Relaxed structures from a DFT study of Ge in place of Al at the 180° domain wall on (10-10) in wurtzite AlN

They can include metastable forms and reference structures, such as a clean host or a free molecule. Learned potentials proposed many of the starting structures, and made any amorphous part.

The defect with the wall at one place (Al215GeN216, charge +1), relaxed in r2SCAN+rVV10:
432
Lattice="14.9181 0 0 0 12.4148 0 -0.0006 1.5534 24.2525" pbc="T T T"
N 2.71 2.243 0.938
Al 4.631 2.243 0.944
N 7.683 2.243 0.938
Al 9.603 2.243 0.944
N 12.656 2.243 0.939
Al 14.576 2.243 0.944
N 2.71 5.346 0.939
Al 4.631 5.346 0.944
N 7.683 5.346 0.939
Al 9.603 5.346 0.944
N 12.656 5.346 0.939
Al 14.576 5.346 0.944
N 2.71 8.45 0.939
Al 4.631 8.45 0.944
N 7.683 8.45 0.939
Al 9.603 8.45 0.944
N 12.656 8.45 0.939
Al 14.576 8.45 0.944
N 2.711 11.554 0.939
Al 4.631 11.554 0.944
N 7.683 11.554 0.939
Al 9.603 11.554 0.944
N 12.656 11.554 0.939
Al 14.576 11.554 0.943
N 0.241 0.691 1.813
Al 2.129 0.691 1.8
N 5.213 0.691 1.813
Al 7.101 0.691 1.8
N 10.186 0.691 1.813
Al 12.074 0.691 1.799
N 0.241 3.794 1.814
Al 2.129 3.795 1.8
N 5.213 3.795 1.813
Al 7.101 3.795 1.8
N 10.186 3.795 1.813
Al 12.074 3.795 1.8
N 0.241 6.899 1.814
Al 2.129 6.898 1.8
N 5.213 6.898 1.813
Al 7.101 6.898 1.8
N 10.186 6.898 1.813
Al 12.074 6.898 1.8
N 0.241 10.002 1.813
Al 2.129 10.002 1.8
N 5.213 10.002 1.813
Al 7.101 10.002 1.8
N 10.186 10.002 1.813
Al 12.074 10.002 1.799
N 2.72 0.691 3.602
Al 4.617 0.691 3.607
N 7.692 0.691 3.601
Al 9.588 0.691 3.606
N 12.666 0.691 3.601
Al 14.562 0.691 3.605
N 2.72 3.795 3.602
Al 4.617 3.795 3.607
N 7.692 3.795 3.602
Al 9.588 3.795 3.606
N 12.666 3.795 3.602
Al 14.562 3.795 3.607
N 2.72 6.899 3.602
Al 4.617 6.898 3.607
N 7.692 6.899 3.602
Al 9.588 6.898 3.606
N 12.666 6.899 3.602
Al 14.562 6.899 3.607
N 2.72 10.002 3.602
Al 4.617 10.002 3.607
N 7.692 10.002 3.601
Al 9.588 10.002 3.606
N 12.666 10.002 3.601
Al 14.562 10.002 3.605
N 0.234 2.242 4.5
Al 2.131 2.243 4.487
N 5.205 2.243 4.5
Al 7.102 2.243 4.487
N 10.178 2.243 4.498
Al 12.074 2.243 4.486
N 0.234 5.347 4.499
Al 2.13 5.347 4.488
N 5.205 5.347 4.499
Al 7.102 5.347 4.487
N 10.178 5.347 4.498
Al 12.075 5.347 4.487
N 0.234 8.452 4.5
Al 2.131 8.45 4.487
N 5.205 8.451 4.5
Al 7.102 8.45 4.487
N 10.178 8.45 4.498
Al 12.074 8.45 4.486
N 0.234 11.554 4.499
Al 2.131 11.554 4.486
N 5.205 11.554 4.499
Al 7.102 11.554 4.487
N 10.178 11.554 4.498
Al 12.073 11.554 4.484
N 2.725 2.242 6.289
Al 4.616 2.243 6.296
N 7.699 2.243 6.286
Al 9.586 2.244 6.293
N 12.672 2.243 6.286
Al 14.558 2.245 6.293
N 2.726 5.347 6.288
Al 4.615 5.347 6.296
N 7.699 5.347 6.286
Al 9.586 5.347 6.293
N 12.672 5.347 6.286
Al 14.559 5.347 6.294
Al 9.586 8.449 6.293
Al 14.558 8.449 6.293
N 2.725 8.452 6.289
Al 4.615 8.45 6.296
N 7.699 8.451 6.286
N 12.672 8.451 6.286
N 2.726 11.554 6.289
Al 4.617 11.554 6.295
N 7.699 11.554 6.286
Al 9.586 11.554 6.293
N 12.671 11.554 6.285
Al 14.556 11.554 6.289
Al 2.145 0.691 7.148
Al 12.087 0.692 7.145
Al 12.087 3.796 7.149
Al 12.087 6.898 7.149
Al 2.145 10.003 7.148
Al 12.087 10.002 7.145
N 0.22 0.688 7.165
N 5.195 0.691 7.165
Al 7.117 0.691 7.15
N 10.17 0.691 7.16
N 0.223 3.794 7.162
Al 2.144 3.795 7.152
N 5.195 3.795 7.162
Al 7.116 3.795 7.151
N 10.168 3.795 7.16
N 0.222 6.9 7.162
Al 2.144 6.898 7.152
N 5.195 6.899 7.162
Al 7.116 6.899 7.151
N 10.168 6.899 7.16
N 0.22 10.006 7.165
N 5.195 10.003 7.165
Al 7.117 10.002 7.15
N 10.17 10.002 7.16
Al 0.325 0.713 9.027
N 2.235 0.69 9.039
Al 5.304 0.694 9.038
N 7.219 0.69 9.033
Al 10.266 0.694 9.032
N 12.195 0.691 9.03
Al 0.32 3.8 9.034
N 2.239 3.794 9.036
Al 5.298 3.796 9.037
N 7.217 3.795 9.033
Al 10.267 3.797 9.034
N 12.189 3.795 9.031
Al 0.32 6.893 9.034
N 2.239 6.9 9.036
Al 5.298 6.897 9.037
N 7.217 6.899 9.033
Al 10.267 6.897 9.034
N 12.189 6.899 9.031
Al 0.325 9.98 9.027
N 2.235 10.003 9.039
Al 5.304 10 9.038
N 7.22 10.003 9.033
Al 10.266 9.999 9.032
N 12.195 10.003 9.03
Al 2.83 2.247 9.893
N 4.713 2.242 9.908
Al 7.8 2.244 9.894
N 9.69 2.243 9.907
Al 12.764 2.247 9.893
N 14.656 2.243 9.911
Al 2.825 5.347 9.895
N 4.712 5.347 9.908
Al 7.798 5.347 9.895
N 9.687 5.347 9.907
Al 12.766 5.347 9.894
N 14.656 5.347 9.911
Al 2.83 8.447 9.893
Al 7.8 8.449 9.894
Al 12.764 8.446 9.893
N 4.713 8.452 9.908
N 9.69 8.451 9.907
N 14.656 8.451 9.911
Al 2.84 11.554 9.866
N 4.712 11.554 9.913
Al 7.805 11.554 9.892
N 9.694 11.554 9.905
Al 12.734 11.554 9.895
N 14.657 11.554 9.931
N 2.232 2.24 11.696
Al 5.319 2.246 11.699
N 7.211 2.242 11.695
Al 10.281 2.248 11.7
N 12.183 2.243 11.695
Al 0.346 2.266 11.688
Al 0.336 5.347 11.702
N 2.23 5.347 11.696
Al 5.314 5.347 11.7
N 7.208 5.347 11.695
Al 10.283 5.347 11.7
N 12.18 5.347 11.695
Al 0.346 8.428 11.688
Al 5.319 8.448 11.699
Al 10.281 8.446 11.7
N 2.232 8.454 11.696
N 7.211 8.452 11.695
N 12.183 8.451 11.695
Ge 0.346 11.554 11.704
N 2.221 11.554 11.697
Al 5.331 11.554 11.701
N 7.219 11.554 11.695
Al 10.273 11.554 11.701
N 12.179 11.554 11.695
Al 2.825 3.8 12.592
N 4.72 3.793 12.59
Al 7.795 3.797 12.591
N 9.695 3.796 12.592
Al 12.761 3.798 12.593
N 14.663 3.79 12.594
Al 2.825 6.894 12.592
N 4.72 6.901 12.59
Al 7.796 6.898 12.591
N 9.695 6.899 12.592
Al 12.761 6.896 12.593
N 14.663 6.905 12.594
Al 2.84 9.978 12.605
N 4.721 10.008 12.588
Al 7.801 10 12.592
N 9.701 10.001 12.592
Al 12.728 10.001 12.592
N 14.664 10.019 12.583
Al 2.839 13.13 12.604
N 4.721 13.101 12.588
Al 7.801 13.109 12.592
N 9.701 13.107 12.592
Al 12.728 13.108 12.592
N 14.665 13.089 12.583
Al 0.338 3.798 14.389
N 2.234 3.794 14.382
Al 5.312 3.796 14.386
N 7.208 3.795 14.382
Al 10.28 3.797 14.387
N 12.179 3.796 14.383
Al 0.338 6.896 14.389
N 2.234 6.9 14.382
Al 5.312 6.899 14.386
N 7.208 6.899 14.382
Al 10.28 6.898 14.387
N 12.179 6.899 14.383
Al 0.344 10.003 14.414
N 2.232 10.005 14.38
Al 5.317 10.003 14.389
N 7.211 10.003 14.381
Al 10.279 10.001 14.391
N 12.183 10.003 14.383
Al 0.344 13.106 14.414
N 2.232 13.104 14.38
Al 5.317 13.106 14.389
N 7.211 13.106 14.381
Al 10.279 13.108 14.391
N 12.183 13.106 14.383
Al 2.826 2.248 15.284
N 4.721 2.241 15.276
Al 7.796 2.245 15.282
N 9.695 2.244 15.28
Al 12.762 2.247 15.284
N 14.663 2.241 15.272
Al 2.824 5.347 15.282
N 4.72 5.347 15.277
Al 7.795 5.347 15.282
N 9.693 5.347 15.28
Al 12.765 5.347 15.283
N 14.664 5.347 15.278
Al 2.826 8.447 15.284
Al 7.796 8.45 15.282
Al 12.762 8.447 15.284
N 4.721 8.453 15.276
N 9.695 8.451 15.28
N 14.664 8.453 15.272
Al 2.83 11.555 15.286
N 4.722 11.555 15.277
Al 7.798 11.555 15.283
N 9.697 11.555 15.28
Al 12.763 11.555 15.286
N 14.665 11.554 15.277
Al 0.334 2.245 17.077
N 2.231 2.243 17.068
Al 5.31 2.244 17.075
N 7.207 2.244 17.07
Al 10.28 2.244 17.077
N 12.179 2.244 17.071
Al 0.335 5.347 17.075
N 2.232 5.348 17.069
Al 5.309 5.348 17.074
N 7.206 5.348 17.07
Al 10.279 5.348 17.076
N 12.178 5.348 17.071
Al 0.334 8.45 17.076
N 2.231 8.452 17.068
Al 5.31 8.451 17.075
N 7.207 8.451 17.07
Al 10.28 8.45 17.077
N 12.179 8.451 17.071
Al 0.335 11.555 17.082
N 2.232 11.555 17.068
Al 5.311 11.555 17.076
N 7.208 11.555 17.07
Al 10.28 11.555 17.078
N 12.179 11.555 17.071
Al 2.822 3.796 17.969
N 4.719 3.795 17.965
Al 7.794 3.796 17.969
N 9.692 3.796 17.968
Al 12.765 3.796 17.97
N 14.664 3.795 17.965
Al 2.822 6.899 17.969
N 4.719 6.9 17.965
Al 7.794 6.899 17.969
N 9.692 6.899 17.968
Al 12.765 6.899 17.97
N 14.664 6.9 17.965
Al 2.823 10.003 17.97
N 4.719 10.003 17.965
Al 7.795 10.003 17.97
N 9.693 10.003 17.967
Al 12.766 10.002 17.971
N 14.664 10.002 17.965
Al 2.823 13.107 17.97
N 4.719 13.106 17.965
Al 7.795 13.107 17.969
N 9.693 13.107 17.967
Al 12.765 13.107 17.971
N 14.664 13.107 17.965
Al 0.333 3.796 19.763
N 2.232 3.796 19.757
Al 5.306 3.796 19.762
N 7.205 3.796 19.758
Al 10.278 3.796 19.764
N 12.177 3.796 19.759
Al 0.333 6.899 19.763
N 2.232 6.9 19.757
Al 5.306 6.9 19.763
N 7.205 6.9 19.758
Al 10.278 6.899 19.764
N 12.177 6.9 19.759
Al 0.333 10.003 19.764
N 2.232 10.003 19.757
Al 5.306 10.003 19.763
N 7.205 10.003 19.758
Al 10.278 10.003 19.765
N 12.178 10.003 19.759
Al 0.333 13.107 19.764
N 2.232 13.107 19.757
Al 5.306 13.107 19.763
N 7.205 13.107 19.758
Al 10.278 13.107 19.765
N 12.178 13.107 19.759
Al 2.824 2.244 20.651
N 4.718 2.244 20.654
Al 7.796 2.244 20.651
N 9.691 2.244 20.655
Al 12.768 2.244 20.652
N 14.664 2.244 20.654
Al 2.823 5.348 20.651
N 4.718 5.348 20.654
Al 7.796 5.348 20.651
N 9.691 5.348 20.656
Al 12.768 5.348 20.652
N 14.664 5.348 20.654
Al 2.824 8.451 20.651
N 4.718 8.451 20.654
Al 7.796 8.451 20.651
N 9.691 8.451 20.656
Al 12.768 8.451 20.652
N 14.664 8.451 20.654
Al 2.824 11.555 20.651
N 4.719 11.555 20.654
Al 7.796 11.555 20.651
N 9.691 11.555 20.655
Al 12.768 11.555 20.652
N 14.664 11.555 20.654
N 2.225 2.244 22.443
N 7.197 2.244 22.444
N 12.17 2.244 22.444
N 2.225 5.348 22.443
N 7.197 5.348 22.444
N 12.17 5.348 22.444
N 2.225 8.452 22.443
N 7.197 8.451 22.444
N 12.17 8.451 22.444
N 2.225 11.555 22.443
N 7.197 11.555 22.444
N 12.17 11.555 22.444
Al 0.337 2.244 22.455
Al 5.309 2.244 22.455
Al 10.282 2.244 22.456
Al 0.337 5.348 22.455
Al 5.309 5.348 22.455
Al 10.282 5.348 22.456
Al 0.337 8.451 22.455
Al 5.309 8.451 22.455
Al 10.282 8.451 22.456
Al 0.337 11.555 22.455
Al 5.31 11.555 22.455
Al 10.282 11.555 22.456
Al 2.808 3.796 23.312
N 4.728 3.796 23.318
Al 7.781 3.796 23.312
N 9.701 3.796 23.318
Al 12.754 3.796 23.313
N 14.674 3.796 23.318
Al 2.808 6.9 23.312
N 4.728 6.9 23.318
Al 7.781 6.9 23.312
N 9.701 6.9 23.318
Al 12.754 6.9 23.313
N 14.674 6.9 23.318
Al 2.808 10.003 23.312
N 4.728 10.003 23.318
Al 7.781 10.003 23.312
N 9.701 10.003 23.318
Al 12.754 10.003 23.313
N 14.674 10.003 23.318
Al 2.808 13.107 23.312
N 4.728 13.107 23.318
Al 7.781 13.107 23.312
N 9.701 13.107 23.318
Al 12.754 13.107 23.313
N 14.674 13.107 23.318

The defect with the wall at one place (Al215GeN216, charge +1), relaxed in r2SCAN+rVV10:
432
Lattice="14.9181 0 0 0 12.4148 0 -0.0006 1.5534 24.2525" pbc="T T T"
N 2.711 2.243 0.938
Al 4.631 2.243 0.943
N 7.684 2.243 0.938
Al 9.604 2.243 0.944
N 12.657 2.243 0.94
Al 14.577 2.243 0.944
N 2.711 5.346 0.938
Al 4.631 5.346 0.943
N 7.684 5.346 0.938
Al 9.604 5.346 0.944
N 12.657 5.347 0.94
Al 14.577 5.346 0.945
N 2.711 8.45 0.938
Al 4.631 8.45 0.943
N 7.684 8.45 0.938
Al 9.604 8.45 0.944
N 12.657 8.45 0.94
Al 14.577 8.45 0.944
N 2.711 11.554 0.938
Al 4.632 11.554 0.943
N 7.684 11.554 0.938
Al 9.604 11.554 0.944
N 12.657 11.554 0.939
Al 14.577 11.554 0.944
N 0.242 0.691 1.814
Al 2.13 0.691 1.8
N 5.214 0.691 1.812
Al 7.102 0.691 1.8
N 10.187 0.691 1.813
Al 12.075 0.691 1.801
N 0.242 3.794 1.814
Al 2.13 3.795 1.8
N 5.214 3.795 1.812
Al 7.103 3.795 1.8
N 10.188 3.794 1.813
Al 12.075 3.795 1.801
N 0.242 6.899 1.814
Al 2.13 6.898 1.8
N 5.214 6.898 1.812
Al 7.103 6.898 1.8
N 10.188 6.898 1.813
Al 12.075 6.898 1.801
N 0.242 10.002 1.814
Al 2.13 10.002 1.8
N 5.214 10.002 1.812
Al 7.102 10.002 1.8
N 10.188 10.002 1.813
Al 12.075 10.002 1.801
N 2.721 0.691 3.602
Al 4.617 0.691 3.604
N 7.694 0.691 3.601
Al 9.589 0.691 3.605
N 12.667 0.691 3.603
Al 14.562 0.691 3.605
N 2.721 3.795 3.602
Al 4.617 3.795 3.604
N 7.694 3.795 3.601
Al 9.589 3.795 3.605
N 12.667 3.794 3.603
Al 14.562 3.794 3.606
N 2.721 6.898 3.602
Al 4.617 6.898 3.604
N 7.694 6.898 3.601
Al 9.589 6.898 3.605
N 12.667 6.899 3.603
Al 14.562 6.899 3.606
N 2.721 10.002 3.602
Al 4.617 10.002 3.604
N 7.694 10.002 3.601
Al 9.589 10.002 3.605
N 12.667 10.002 3.603
Al 14.562 10.002 3.605
N 0.236 2.241 4.501
Al 2.135 2.243 4.491
N 5.207 2.243 4.497
Al 7.106 2.243 4.491
N 10.181 2.243 4.498
Al 12.079 2.243 4.492
N 0.236 5.347 4.499
Al 2.134 5.347 4.492
N 5.207 5.347 4.497
Al 7.107 5.347 4.492
N 10.181 5.347 4.498
Al 12.079 5.347 4.493
Al 2.135 8.45 4.491
Al 7.106 8.45 4.491
N 0.236 8.452 4.501
N 5.207 8.45 4.497
N 10.181 8.45 4.498
Al 12.079 8.45 4.492
N 0.236 11.554 4.501
Al 2.135 11.554 4.491
N 5.207 11.554 4.497
Al 7.106 11.554 4.49
N 10.18 11.554 4.498
Al 12.078 11.554 4.491
N 2.721 2.243 6.29
Al 4.621 2.245 6.287
N 7.693 2.243 6.289
Al 9.591 2.244 6.288
N 12.668 2.241 6.292
Al 14.566 2.243 6.29
N 2.721 5.347 6.29
Al 4.621 5.347 6.288
N 7.693 5.347 6.289
Al 9.592 5.347 6.289
N 12.668 5.347 6.291
Al 14.566 5.347 6.289
Al 4.621 8.449 6.287
Al 9.591 8.449 6.288
N 2.721 8.45 6.29
N 7.693 8.45 6.289
N 12.668 8.452 6.292
Al 14.566 8.45 6.29
N 2.722 11.554 6.291
Al 4.622 11.554 6.287
N 7.692 11.554 6.289
Al 9.59 11.554 6.288
N 12.667 11.554 6.292
Al 14.563 11.554 6.288
N 0.237 0.686 7.196
Al 2.135 0.693 7.171
N 5.206 0.691 7.185
Al 7.102 0.692 7.173
N 10.178 0.691 7.187
Al 12.071 0.691 7.174
N 0.235 3.794 7.188
Al 2.131 3.796 7.176
N 5.206 3.795 7.186
Al 7.102 3.796 7.176
N 10.18 3.795 7.186
Al 12.074 3.795 7.176
N 0.235 6.9 7.188
Al 2.131 6.897 7.176
N 5.206 6.899 7.186
Al 7.102 6.898 7.176
N 10.18 6.899 7.186
Al 12.074 6.898 7.176
N 0.237 10.008 7.196
Al 2.135 10.001 7.171
N 5.206 10.002 7.185
Al 7.102 10.002 7.173
N 10.178 10.002 7.187
Al 12.071 10.002 7.174
N 2.732 0.694 8.974
Al 4.627 0.696 8.979
N 7.694 0.692 8.973
Al 9.581 0.694 8.979
N 12.673 0.689 8.977
Al 14.55 0.714 8.974
N 2.728 3.796 8.975
Al 4.618 3.797 8.982
N 7.699 3.795 8.973
Al 9.587 3.797 8.981
N 12.674 3.794 8.975
Al 14.56 3.8 8.98
N 2.728 6.898 8.975
Al 4.618 6.896 8.982
N 7.699 6.898 8.973
Al 9.587 6.897 8.981
N 12.674 6.9 8.975
Al 14.56 6.894 8.98
N 2.732 10 8.974
Al 4.627 9.998 8.979
N 7.694 10.002 8.973
Al 9.581 10 8.979
N 12.673 10.005 8.977
Al 14.55 9.98 8.974
N 0.227 2.242 9.85
Al 2.152 2.247 9.839
Al 7.118 2.246 9.84
N 10.168 2.243 9.848
Al 12.083 2.246 9.838
Al 2.146 5.347 9.842
N 5.196 5.347 9.85
Al 7.117 5.347 9.841
N 10.17 5.347 9.848
Al 12.088 5.347 9.839
Al 2.152 8.446 9.839
Al 7.118 8.448 9.84
Al 12.083 8.448 9.838
N 0.228 8.451 9.85
N 10.168 8.451 9.848
Al 2.19 11.554 9.819
Al 7.118 11.554 9.838
N 10.161 11.554 9.846
Al 12.07 11.554 9.832
N 5.196 2.245 9.851
N 0.224 5.347 9.852
N 5.196 8.449 9.851
N 0.235 11.554 9.865
N 5.187 11.554 9.855
N 2.237 2.24 11.723
Al 5.303 2.246 11.726
N 7.219 2.243 11.72
Al 10.263 2.247 11.724
N 12.192 2.244 11.718
Al 0.327 2.266 11.715
Al 0.319 5.347 11.728
N 2.238 5.347 11.723
Al 5.298 5.347 11.726
N 7.216 5.347 11.72
Al 10.267 5.347 11.725
N 12.19 5.347 11.719
Al 0.327 8.428 11.715
Al 5.303 8.448 11.726
Al 10.263 8.447 11.724
N 2.237 8.454 11.723
N 7.219 8.452 11.72
N 12.192 8.45 11.718
Ge 0.33 11.554 11.729
N 2.227 11.554 11.73
Al 5.319 11.554 11.73
N 7.227 11.554 11.718
Al 10.256 11.555 11.722
N 12.187 11.555 11.712
Al 2.826 3.799 12.588
N 4.712 3.793 12.594
Al 7.798 3.797 12.586
N 9.687 3.796 12.595
Al 12.763 3.798 12.587
N 14.654 3.79 12.598
Al 2.827 6.895 12.588
N 4.711 6.901 12.594
Al 7.798 6.897 12.586
N 9.687 6.898 12.595
Al 12.763 6.896 12.587
N 14.654 6.904 12.598
Al 2.841 9.979 12.602
N 4.713 10.008 12.592
Al 7.803 10 12.586
N 9.693 10.002 12.595
Al 12.728 10.003 12.584
N 14.653 10.019 12.584
Al 2.841 13.129 12.602
N 4.713 13.101 12.592
Al 7.803 13.109 12.586
N 9.692 13.107 12.595
Al 12.728 13.106 12.584
N 14.653 13.09 12.584
Al 0.339 3.798 14.394
N 2.232 3.794 14.382
Al 5.313 3.796 14.391
N 7.207 3.795 14.382
Al 10.281 3.797 14.392
N 12.178 3.796 14.383
Al 0.339 6.896 14.394
N 2.232 6.9 14.382
Al 5.313 6.899 14.391
N 7.207 6.9 14.382
Al 10.281 6.898 14.392
N 12.178 6.899 14.383
Al 0.344 10.003 14.42
N 2.23 10.005 14.381
Al 5.318 10.003 14.394
N 7.21 10.003 14.381
Al 10.28 10.002 14.394
N 12.182 10.003 14.381
Al 0.344 13.106 14.42
N 2.23 13.104 14.381
Al 5.318 13.106 14.394
N 7.21 13.106 14.381
Al 10.28 13.108 14.394
N 12.182 13.106 14.381
Al 2.823 2.248 15.284
N 4.719 2.242 15.277
Al 7.794 2.245 15.28
N 9.694 2.244 15.28
Al 12.759 2.247 15.282
N 14.662 2.241 15.272
Al 2.822 5.347 15.281
N 4.719 5.347 15.278
Al 7.793 5.347 15.28
N 9.692 5.347 15.28
Al 12.762 5.347 15.281
N 14.663 5.347 15.279
Al 2.823 8.447 15.284
Al 7.794 8.45 15.281
Al 12.759 8.448 15.282
N 4.719 8.453 15.277
N 9.694 8.451 15.28
N 14.662 8.453 15.272
Al 2.827 11.555 15.285
N 4.721 11.555 15.277
Al 7.796 11.555 15.281
N 9.696 11.555 15.28
Al 12.76 11.555 15.284
N 14.663 11.554 15.278
Al 0.333 2.245 17.078
N 2.23 2.243 17.069
Al 5.309 2.244 17.075
N 7.206 2.243 17.07
Al 10.279 2.244 17.077
N 12.178 2.243 17.07
Al 0.334 5.348 17.076
N 2.232 5.348 17.07
Al 5.308 5.348 17.075
N 7.205 5.348 17.07
Al 10.279 5.348 17.076
N 12.177 5.347 17.071
Al 0.333 8.45 17.078
N 2.23 8.452 17.069
Al 5.309 8.451 17.075
N 7.206 8.451 17.07
Al 10.279 8.45 17.077
N 12.178 8.452 17.07
Al 0.334 11.555 17.083
N 2.231 11.555 17.069
Al 5.31 11.555 17.077
N 7.207 11.555 17.07
Al 10.279 11.555 17.078
N 12.179 11.555 17.071
Al 2.821 3.796 17.969
N 4.718 3.795 17.965
Al 7.794 3.796 17.969
N 9.691 3.796 17.967
Al 12.764 3.796 17.97
N 14.663 3.795 17.965
Al 2.821 6.899 17.969
N 4.718 6.9 17.965
Al 7.794 6.899 17.969
N 9.691 6.899 17.967
Al 12.764 6.899 17.97
N 14.663 6.9 17.965
Al 2.822 10.002 17.97
N 4.718 10.003 17.965
Al 7.794 10.003 17.969
N 9.692 10.003 17.967
Al 12.764 10.002 17.971
N 14.663 10.002 17.965
Al 2.822 13.107 17.97
N 4.718 13.106 17.965
Al 7.794 13.107 17.969
N 9.692 13.107 17.967
Al 12.764 13.107 17.971
N 14.663 13.107 17.965
Al 0.332 3.796 19.763
N 2.231 3.796 19.757
Al 5.306 3.796 19.762
N 7.205 3.796 19.758
Al 10.278 3.796 19.764
N 12.177 3.796 19.759
Al 0.333 6.899 19.763
N 2.231 6.9 19.758
Al 5.306 6.899 19.762
N 7.205 6.9 19.758
Al 10.278 6.899 19.764
N 12.177 6.9 19.759
Al 0.333 10.003 19.764
N 2.231 10.003 19.758
Al 5.306 10.003 19.763
N 7.205 10.003 19.758
Al 10.278 10.003 19.765
N 12.177 10.003 19.759
Al 0.333 13.107 19.764
N 2.231 13.107 19.758
Al 5.306 13.107 19.763
N 7.205 13.107 19.758
Al 10.278 13.107 19.765
N 12.177 13.107 19.759
Al 2.823 2.244 20.651
N 4.718 2.244 20.654
Al 7.796 2.244 20.651
N 9.691 2.244 20.655
Al 12.768 2.244 20.652
N 14.664 2.244 20.654
Al 2.823 5.348 20.651
N 4.718 5.348 20.654
Al 7.796 5.348 20.651
N 9.691 5.348 20.655
Al 12.768 5.348 20.652
N 14.664 5.348 20.654
Al 2.823 8.451 20.651
N 4.718 8.451 20.654
Al 7.796 8.451 20.651
N 9.691 8.451 20.655
Al 12.768 8.451 20.652
N 14.664 8.451 20.655
Al 2.823 11.555 20.651
N 4.718 11.555 20.654
Al 7.796 11.555 20.651
N 9.691 11.555 20.655
Al 12.768 11.555 20.652
N 14.664 11.555 20.654
N 2.225 2.244 22.443
N 7.198 2.244 22.444
N 12.171 2.244 22.444
N 2.225 5.348 22.443
N 7.198 5.348 22.444
N 12.171 5.348 22.444
N 2.225 8.452 22.443
N 7.198 8.451 22.444
N 12.171 8.451 22.445
N 2.225 11.555 22.443
N 7.198 11.555 22.444
N 12.171 11.555 22.444
Al 0.337 2.244 22.455
Al 5.31 2.244 22.455
Al 10.282 2.244 22.456
Al 0.337 5.348 22.455
Al 5.31 5.348 22.454
Al 10.282 5.348 22.456
Al 0.337 8.451 22.456
Al 5.31 8.451 22.455
Al 10.283 8.451 22.456
Al 0.337 11.555 22.455
Al 5.31 11.555 22.455
Al 10.283 11.555 22.456
Al 2.808 3.796 23.312
N 4.728 3.796 23.317
Al 7.781 3.796 23.312
N 9.701 3.796 23.318
Al 12.754 3.796 23.313
N 14.674 3.796 23.318
Al 2.808 6.9 23.312
N 4.728 6.9 23.317
Al 7.781 6.9 23.312
N 9.701 6.9 23.318
Al 12.754 6.9 23.314
N 14.674 6.9 23.319
Al 2.808 10.003 23.312
N 4.728 10.003 23.317
Al 7.781 10.003 23.312
N 9.701 10.003 23.318
Al 12.754 10.003 23.313
N 14.674 10.003 23.318
Al 2.809 13.107 23.312
N 4.728 13.107 23.317
Al 7.781 13.107 23.312
N 9.701 13.107 23.318
Al 12.754 13.107 23.313
N 14.674 13.107 23.318
